Relaxed structures from a DFT study of interstitial Ti at the Frank partial of interstitial type in Si (Fd-3m)

They can include metastable forms and reference structures, such as a clean host or a free molecule. Learned potentials proposed many of the starting structures, and made any amorphous part.

The defect in the dipole's cell (Si624Ti, charge -2, net moment 2 μB), relaxed in r2SCAN:
625
Lattice="20.0514 -20.3168 -0.0005 20.2121 20.3168 -0.0013 0 0 15.3992" pbc="T T T"
Si 25.345 -12.403 0.011
Si 25.368 -10.062 0.042
Si 18.645 -9.756 0.016
Si 14.109 -9.153 0.006
Si 20.898 -9.004 0.03
Si 14.139 -6.762 0.039
Si 23.304 5.949 0.033
Si 18.805 9.018 0.028
Si 21.05 9.779 0.006
Si 14.331 10.033 0.047
Si 14.351 12.374 0.017
Si 27.653 -9.543 0.081
Si 27.667 -7.168 0.088
Si 29.96 -6.707 0.06
Si 20.942 -6.649 0.061
Si 23.226 -5.951 0.074
Si 16.374 -5.896 0.058
Si 29.967 -4.373 0.102
Si 23.3 -3.564 0.102
Si 16.392 -3.518 0.104
Si 11.81 -2.806 0.114
Si 25.604 -2.83 0.12
Si 18.668 -2.739 0.105
Si 20.924 0.388 0.124
Si 21.005 2.761 0.089
Si 27.748 3.105 0.092
Si 16.448 3.597 0.118
Si 23.267 3.571 0.07
Si 16.496 5.971 0.082
Si 9.775 6.549 0.117
Si 18.772 6.668 0.059
Si 12.045 7.114 0.101
Si 12.05 9.487 0.08
Si 18.675 -0.366 0.15
Si 25.443 -0.38 0.194
Si 14.164 2.883 0.151
Si 9.751 4.155 0.166
Si 14.178 0.467 0.264
Si 11.917 -0.296 0.418
Si 27.457 0.798 0.692
Si 8.3 -1.335 1.477
Si 6.013 -1.134 1.605
Si 33.706 -1.159 1.748
Ti 29.168 -0.706 1.666
Si 5.945 1.126 1.661
Si 33.526 1.097 1.722
Si 31.197 1.264 1.65
Si 22.087 18.354 1.745
Si 19.722 -19.147 1.775
Si 6.4 -4.76 1.843
Si 8.518 -3.629 1.841
Si 35.831 -1.956 1.789
Si 3.834 1.956 1.752
Si 37.781 1.973 1.768
Si 22.138 16.013 1.842
Si 19.939 19.159 1.773
Si 24.105 -16.062 1.874
Si 17.537 -15.999 1.857
Si 19.733 -15.204 1.868
Si 26.434 -13.257 1.936
Si 13.049 -13.216 1.88
Si 19.739 -12.872 1.902
Si 15.237 -12.235 1.898
Si 21.976 -12.143 1.917
Si 15.262 -9.872 1.928
Si 10.808 -9.546 1.894
Si 17.495 -9.018 1.943
Si 10.869 -7.176 1.887
Si 33.347 -4.771 1.912
Si 35.633 -4.263 1.883
Si 31.126 3.619 1.857
Si 6.351 4.737 1.896
Si 33.26 4.763 1.857
Si 26.639 6.26 1.933
Si 28.82 7.275 1.888
Si 22.197 9.049 1.936
Si 28.89 9.634 1.889
Si 24.422 9.917 1.918
Si 17.717 12.147 1.918
Si 24.44 12.269 1.886
Si 19.949 12.886 1.897
Si 13.268 13.222 1.945
Si 26.63 13.232 1.867
Si 19.945 15.217 1.863
Si 28.742 -10.456 2.01
Si 22.011 -9.806 1.951
Si 24.288 -9.179 1.966
Si 31.023 -7.561 2.012
Si 24.334 -6.813 1.99
Si 17.526 -6.655 1.978
Si 26.614 -6.184 2.007
Si 12.986 -6.016 1.968
Si 19.791 -5.88 1.989
Si 26.731 -3.772 2.013
Si 12.98 -3.586 2.029
Si 19.833 -3.517 2.023
Si 29.059 -3.269 1.991
Si 22.122 -2.777 2.025
Si 15.239 -2.734 2.037
Si 22.029 -0.401 2.05
Si 17.59 2.796 2.046
Si 24.409 2.815 2
Si 19.871 3.535 2.022
Si 26.585 3.907 1.966
Si 19.912 5.898 1.988
Si 13.111 6.187 2.031
Si 22.168 6.689 1.968
Si 15.39 6.813 2.006
Si 8.689 7.484 2.027
Si 15.418 9.174 1.975
Si 17.692 9.812 1.952
Si 10.969 10.394 2.011
Si 17.568 0.421 2.102
Si 24.235 0.407 2.054
Si 10.787 3.149 2.126
Si 13.069 3.785 2.067
Si 15.307 -0.342 2.163
Si 10.876 0.715 2.421
Si 27.435 0.865 3.171
Si 8.823 -0.064 3.34
Si 5.033 -1.923 3.552
Si 7.144 1.596 3.581
Si 34.602 1.919 3.617
Si 20.74 -18.343 3.701
Si 32.581 -1.637 3.708
Si 2.879 -1.155 3.66
Si 36.846 -1.15 3.702
Si 30.925 0.038 3.661
Si 2.829 1.157 3.676
Si 36.77 1.165 3.68
Si 18.933 18.354 3.703
Si 20.813 -16 3.787
Si 23.032 -15.263 3.801
Si 16.435 -15.233 3.785
Si 16.411 -12.906 3.818
Si 23.068 -12.949 3.838
Si 18.628 -12.096 3.83
Si 11.953 -10.211 3.821
Si 7.587 -7.688 3.802
Si 9.72 -6.529 3.806
Si 5.194 -4.212 3.76
Si 9.742 -4.143 3.791
Si 32.266 -3.927 3.845
Si 27.785 3.129 3.821
Si 7.435 3.88 3.817
Si 29.945 4.237 3.788
Si 34.475 4.218 3.772
Si 29.976 6.609 3.804
Si 32.109 7.746 3.806
Si 27.743 10.27 3.823
Si 21.061 12.119 3.826
Si 16.626 12.947 3.841
Si 23.272 12.934 3.81
Si 16.656 15.261 3.808
Si 23.235 15.253 3.772
Si 18.868 16.011 3.784
Si 25.349 -12.395 3.86
Si 25.373 -10.052 3.89
Si 18.649 -9.752 3.864
Si 27.659 -9.526 3.928
Si 14.112 -9.151 3.855
Si 20.902 -8.999 3.878
Si 27.673 -7.143 3.93
Si 14.142 -6.76 3.889
Si 20.948 -6.643 3.908
Si 16.378 -5.893 3.907
Si 23.235 -5.945 3.915
Si 23.319 -3.555 3.937
Si 25.631 -2.818 3.924
Si 25.49 -0.36 3.899
Si 23.286 3.565 3.937
Si 23.314 5.944 3.902
Si 16.497 5.971 3.934
Si 18.774 6.669 3.912
Si 25.526 6.866 3.903
Si 18.805 9.019 3.879
Si 25.569 9.237 3.865
Si 12.049 9.489 3.935
Si 21.051 9.779 3.861
Si 14.331 10.033 3.899
Si 14.352 12.374 3.87
Si 29.954 -6.621 3.955
Si 29.959 -4.249 3.963
Si 16.399 -3.515 3.953
Si 11.81 -2.807 3.965
Si 18.678 -2.736 3.954
Si 18.709 -0.364 4.022
Si 20.975 0.385 4.007
Si 21.023 2.759 3.952
Si 14.165 2.883 4.001
Si 16.449 3.597 3.971
Si 9.75 4.156 4.016
Si 9.774 6.55 3.968
Si 12.044 7.115 3.953
Si 14.177 0.467 4.116
Si 28.781 -0.77 4.152
Si 11.916 -0.297 4.27
Si 8.296 -1.334 5.327
Si 6.009 -1.133 5.454
Si 5.939 1.127 5.511
Si 31.471 1.392 5.509
Si 19.723 -19.143 5.622
Si 35.893 -1.966 5.643
Si 33.795 -1.134 5.609
Si 33.737 1.134 5.579
Si 3.828 1.957 5.602
Si 37.783 1.977 5.617
Si 22.084 18.359 5.596
Si 19.937 19.162 5.625
Si 24.103 -16.061 5.723
Si 17.535 -15.995 5.706
Si 19.733 -15.203 5.716
Si 13.064 -13.196 5.73
Si 15.249 -12.223 5.748
Si 10.806 -9.561 5.748
Si 10.87 -7.187 5.74
Si 6.399 -4.757 5.696
Si 35.643 -4.265 5.736
Si 8.517 -3.627 5.693
Si 31.157 3.687 5.706
Si 6.349 4.738 5.745
Si 33.284 4.794 5.707
Si 28.826 7.23 5.748
Si 28.89 9.603 5.747
Si 24.438 12.275 5.746
Si 19.948 12.887 5.747
Si 26.629 13.235 5.722
Si 19.947 15.218 5.711
Si 22.137 16.019 5.69
Si 26.434 -13.255 5.785
Si 19.74 -12.871 5.752
Si 21.977 -12.143 5.766
Si 15.268 -9.863 5.778
Si 22.011 -9.807 5.8
Si 24.288 -9.18 5.816
Si 17.5 -9.011 5.793
Si 24.325 -6.814 5.841
Si 17.532 -6.648 5.827
Si 12.985 -6.02 5.819
Si 19.799 -5.874 5.836
Si 33.353 -4.766 5.766
Si 19.915 5.896 5.841
Si 26.702 6.082 5.811
Si 22.171 6.686 5.827
Si 22.198 9.047 5.791
Si 15.418 9.173 5.824
Si 17.691 9.813 5.801
Si 24.419 9.925 5.786
Si 17.718 12.147 5.768
Si 13.271 13.227 5.798
Si 28.742 -10.45 5.858
Si 31.023 -7.545 5.871
Si 26.606 -6.194 5.856
Si 26.657 -3.778 5.882
Si 12.982 -3.589 5.879
Si 19.848 -3.509 5.868
Si 22.146 -2.778 5.868
Si 15.242 -2.736 5.886
Si 22.184 -0.399 5.907
Si 24.469 0.384 5.918
Si 17.595 2.795 5.897
Si 24.462 2.779 5.856
Si 19.878 3.532 5.876
Si 26.704 3.653 5.856
Si 13.067 3.782 5.916
Si 13.11 6.183 5.878
Si 15.389 6.812 5.855
Si 8.689 7.489 5.876
Si 10.968 10.404 5.863
Si 28.974 -3.321 6.012
Si 15.309 -0.344 6.013
Si 17.572 0.419 5.953
Si 10.785 3.148 5.975
Si 10.872 0.714 6.271
Si 28.999 -0.963 6.478
Si 8.819 -0.062 7.189
Si 30.953 0.036 7.333
Si 5.031 -1.92 7.402
Si 7.138 1.596 7.43
Si 32.613 -1.622 7.529
Si 2.877 -1.151 7.511
Si 2.822 1.16 7.528
Si 34.68 1.94 7.513
Si 20.731 -18.342 7.557
Si 20.81 -15.999 7.638
Si 16.441 -15.225 7.639
Si 5.191 -4.207 7.61
Si 9.743 -4.146 7.639
Si 36.862 -1.149 7.571
Si 36.825 1.166 7.56
Si 34.483 4.233 7.632
Si 27.801 12.62 7.649
Si 23.232 15.262 7.622
Si 18.874 16.011 7.635
Si 18.945 18.354 7.565
Si 23.03 -15.264 7.651
Si 23.067 -12.95 7.689
Si 16.414 -12.902 7.67
Si 25.348 -12.396 7.71
Si 18.63 -12.097 7.681
Si 11.951 -10.226 7.674
Si 25.372 -10.053 7.741
Si 18.646 -9.755 7.715
Si 14.11 -9.156 7.706
Si 20.897 -9.008 7.728
Si 14.143 -6.763 7.739
Si 9.72 -6.533 7.655
Si 32.275 -3.911 7.692
Si 7.432 3.88 7.666
Si 29.944 4.17 7.66
Si 23.328 5.92 7.748
Si 29.971 6.561 7.665
Si 25.557 6.804 7.738
Si 32.104 7.725 7.66
Si 18.803 9.019 7.728
Si 25.584 9.196 7.702
Si 21.047 9.782 7.709
Si 14.331 10.032 7.747
Si 27.745 10.258 7.673
Si 21.059 12.122 7.675
Si 14.354 12.373 7.719
Si 16.629 12.945 7.692
Si 23.267 12.945 7.66
Si 16.664 15.258 7.66
Si 27.659 -9.528 7.779
Si 27.668 -7.145 7.787
Si 20.935 -6.655 7.76
Si 29.956 -6.646 7.832
Si 23.217 -5.969 7.772
Si 16.379 -5.894 7.756
Si 23.269 -3.591 7.803
Si 16.402 -3.515 7.8
Si 25.559 -2.891 7.822
Si 11.81 -2.809 7.814
Si 18.684 -2.737 7.799
Si 21.023 0.376 7.835
Si 21.041 2.75 7.797
Si 27.892 2.812 7.778
Si 14.164 2.88 7.848
Si 23.314 3.538 7.787
Si 16.447 3.596 7.817
Si 16.496 5.97 7.781
Si 9.772 6.55 7.816
Si 18.771 6.669 7.76
Si 12.043 7.11 7.798
Si 12.05 9.482 7.779
Si 29.977 -4.276 7.906
Si 25.547 -0.465 7.903
Si 18.738 -0.366 7.854
Si 9.748 4.156 7.865
Si 14.175 0.464 7.962
Si 11.914 -0.299 8.118
Si 27.81 0.269 8.13
Si 8.294 -1.334 9.175
Si 6.008 -1.132 9.304
Si 31.398 1.321 9.307
Si 5.935 1.128 9.362
Si 33.682 1.129 9.402
Si 19.733 -19.143 9.493
Si 6.398 -4.757 9.542
Si 8.517 -3.628 9.54
Si 35.873 -1.964 9.497
Si 33.768 -1.133 9.463
Si 3.822 1.956 9.455
Si 37.797 1.98 9.501
Si 22.136 16.024 9.541
Si 22.09 18.363 9.452
Si 19.943 19.164 9.486
Si 24.102 -16.062 9.574
Si 17.536 -15.993 9.561
Si 19.733 -15.203 9.569
Si 26.432 -13.257 9.635
Si 13.058 -13.21 9.584
Si 19.74 -12.871 9.604
Si 15.243 -12.23 9.599
Si 21.977 -12.145 9.618
Si 15.264 -9.87 9.629
Si 10.805 -9.566 9.597
Si 17.496 -9.017 9.643
Si 10.871 -7.191 9.588
Si 33.36 -4.766 9.609
Si 35.648 -4.267 9.584
Si 31.161 3.633 9.567
Si 6.348 4.736 9.595
Si 33.277 4.776 9.569
Si 28.825 7.212 9.599
Si 22.197 9.044 9.632
Si 28.892 9.589 9.595
Si 17.69 9.812 9.649
Si 24.42 9.917 9.61
Si 17.719 12.146 9.617
Si 24.439 12.271 9.581
Si 19.948 12.889 9.596
Si 13.272 13.224 9.644
Si 26.628 13.235 9.565
Si 19.948 15.219 9.563
Si 28.742 -10.457 9.709
Si 22.008 -9.809 9.651
Si 24.286 -9.186 9.669
Si 31.031 -7.582 9.723
Si 24.319 -6.821 9.697
Si 17.526 -6.654 9.678
Si 26.603 -6.211 9.719
Si 12.985 -6.022 9.667
Si 19.79 -5.882 9.69
Si 12.983 -3.59 9.727
Si 19.83 -3.518 9.724
Si 22.121 -2.791 9.734
Si 15.243 -2.736 9.733
Si 24.466 2.745 9.717
Si 17.594 2.793 9.74
Si 19.878 3.53 9.714
Si 26.729 3.581 9.719
Si 19.914 5.894 9.683
Si 26.714 6.035 9.659
Si 13.11 6.178 9.724
Si 22.171 6.681 9.662
Si 15.387 6.81 9.702
Si 8.687 7.484 9.725
Si 15.419 9.171 9.672
Si 10.973 10.377 9.71
Si 26.641 -3.801 9.752
Si 28.928 -3.196 9.835
Si 22.143 -0.413 9.778
Si 24.414 0.346 9.816
Si 17.579 0.418 9.785
Si 10.784 3.147 9.823
Si 13.066 3.78 9.762
Si 15.314 -0.345 9.853
Si 10.87 0.714 10.117
Si 28.793 -0.75 10.242
Si 8.82 -0.063 11.036
Si 30.839 0.027 11.153
Si 5.035 -1.92 11.254
Si 7.141 1.595 11.278
Si 20.737 -18.343 11.423
Si 32.53 -1.623 11.352
Si 2.881 -1.153 11.368
Si 36.85 -1.15 11.421
Si 2.827 1.158 11.388
Si 36.769 1.164 11.412
Si 34.603 1.919 11.365
Si 18.936 18.354 11.416
Si 20.812 -16 11.49
Si 23.031 -15.264 11.503
Si 16.435 -15.233 11.493
Si 23.066 -12.951 11.54
Si 16.408 -12.909 11.522
Si 18.625 -12.102 11.532
Si 11.95 -10.229 11.523
Si 9.719 -6.531 11.5
Si 5.192 -4.208 11.458
Si 9.743 -4.145 11.486
Si 32.268 -3.921 11.524
Si 7.433 3.879 11.516
Si 29.931 4.147 11.513
Si 34.476 4.219 11.49
Si 29.974 6.545 11.515
Si 32.1 7.722 11.51
Si 25.576 9.211 11.529
Si 27.742 10.262 11.511
Si 21.059 12.121 11.521
Si 27.801 12.623 11.492
Si 16.631 12.943 11.542
Si 23.266 12.944 11.498
Si 16.664 15.257 11.509
Si 23.232 15.261 11.467
Si 18.873 16.01 11.486
Si 25.348 -12.399 11.561
Si 25.372 -10.057 11.592
Si 18.642 -9.76 11.566
Si 27.659 -9.537 11.631
Si 14.108 -9.158 11.556
Si 20.893 -9.012 11.58
Si 27.667 -7.158 11.641
Si 14.14 -6.765 11.589
Si 20.929 -6.661 11.612
Si 29.947 -6.638 11.634
Si 23.211 -5.976 11.627
Si 16.375 -5.897 11.607
Si 21.022 2.753 11.64
Si 23.291 3.546 11.62
Si 23.317 5.927 11.586
Si 16.494 5.97 11.628
Si 18.769 6.669 11.604
Si 25.54 6.826 11.55
Si 12.047 7.098 11.647
Si 18.802 9.019 11.575
Si 12.056 9.463 11.625
Si 21.046 9.782 11.552
Si 14.333 10.027 11.595
Si 14.358 12.368 11.565
Si 29.967 -4.261 11.69
Si 23.259 -3.599 11.662
Si 16.395 -3.518 11.652
Si 25.548 -2.9 11.693
Si 11.81 -2.808 11.661
Si 18.672 -2.74 11.653
Si 18.706 -0.368 11.703
Si 20.974 0.379 11.684
Si 27.866 2.793 11.694
Si 14.162 2.882 11.696
Si 16.446 3.596 11.662
Si 9.748 4.153 11.715
Si 9.773 6.546 11.665
Si 25.503 -0.476 11.799
Si 14.175 0.465 11.805
Si 11.915 -0.298 11.962
Si 27.754 0.224 12.169
Si 8.301 -1.333 13.024
Si 6.014 -1.133 13.155
Si 5.947 1.126 13.213
Si 31.272 1.286 13.176
Si 19.707 -19.146 13.343
Si 35.833 -1.96 13.333
Si 33.713 -1.149 13.288
Si 33.58 1.114 13.258
Si 3.837 1.956 13.306
Si 37.76 1.972 13.35
Si 22.086 18.357 13.303
Si 19.937 19.161 13.336
Si 24.104 -16.062 13.424
Si 17.534 -15.999 13.411
Si 19.732 -15.206 13.419
Si 13.052 -13.216 13.434
Si 15.238 -12.234 13.449
Si 10.804 -9.559 13.442
Si 10.868 -7.186 13.435
Si 6.4 -4.756 13.39
Si 33.355 -4.775 13.45
Si 35.64 -4.266 13.427
Si 8.519 -3.627 13.388
Si 31.136 3.621 13.429
Si 6.35 4.735 13.445
Si 33.264 4.767 13.42
Si 28.822 7.232 13.436
Si 28.889 9.604 13.436
Si 24.412 9.933 13.442
Si 24.435 12.281 13.421
Si 19.949 12.886 13.447
Si 26.628 13.237 13.41
Si 19.947 15.217 13.414
Si 22.138 16.016 13.392
Si 26.433 -13.259 13.485
Si 19.737 -12.874 13.454
Si 21.975 -12.146 13.468
Si 15.262 -9.873 13.478
Si 22.008 -9.81 13.502
Si 24.286 -9.185 13.519
Si 17.494 -9.019 13.494
Si 31.031 -7.591 13.532
Si 24.325 -6.82 13.548
Si 17.524 -6.656 13.529
Si 12.984 -6.02 13.516
Si 19.788 -5.882 13.541
Si 26.646 3.711 13.513
Si 19.907 5.899 13.53
Si 26.679 6.118 13.48
Si 22.162 6.69 13.504
Si 22.193 9.051 13.476
Si 15.419 9.172 13.523
Si 17.692 9.811 13.501
Si 10.973 10.372 13.541
Si 17.719 12.146 13.469
Si 13.271 13.217 13.484
Si 28.743 -10.461 13.559
Si 26.609 -6.207 13.568
Si 26.683 -3.796 13.597
Si 12.979 -3.589 13.577
Si 19.826 -3.518 13.576
Si 29.002 -3.252 13.64
Si 22.114 -2.785 13.588
Si 15.237 -2.736 13.584
Si 22.084 -0.406 13.621
Si 17.554 0.42 13.633
Si 24.324 0.379 13.646
Si 17.585 2.796 13.589
Si 24.421 2.778 13.556
Si 19.866 3.536 13.56
Si 13.069 3.781 13.615
Si 13.112 6.181 13.58
Si 15.39 6.811 13.553
Si 8.688 7.481 13.576
Si 15.298 -0.344 13.702
Si 10.786 3.148 13.674
Si 10.877 0.714 13.968
Si 28.712 -0.955 14.364
Si 8.826 -0.065 14.888
Si 30.824 -0.072 15.032
Si 5.038 -1.924 15.102
Si 7.149 1.595 15.13
Si 32.536 -1.675 15.213
Si 2.885 -1.155 15.213
Si 2.832 1.156 15.229
Si 34.541 1.904 15.215
Si 20.743 -18.344 15.257
Si 20.813 -16.002 15.338
Si 16.433 -15.238 15.339
Si 7.587 -7.685 15.341
Si 9.719 -6.527 15.349
Si 5.195 -4.212 15.308
Si 9.742 -4.142 15.336
Si 36.823 -1.153 15.26
Si 36.724 1.16 15.261
Si 34.473 4.21 15.333
Si 23.236 15.252 15.32
Si 18.866 16.01 15.335
Si 18.916 18.355 15.259
Si 23.03 -15.266 15.352
Si 23.065 -12.953 15.389
Si 16.406 -12.911 15.37
Si 18.624 -12.1 15.381
Si 11.951 -10.215 15.371
Si 32.257 -3.967 15.372
Si 7.436 3.88 15.367
Si 29.921 4.218 15.357
Si 29.972 6.596 15.362
Si 25.51 6.889 15.383
Si 32.104 7.74 15.357
Si 25.561 9.253 15.368
Si 27.741 10.275 15.357
Si 21.062 12.119 15.373
Si 16.626 12.947 15.391
Si 23.273 12.933 15.354
Si 16.655 15.261 15.359
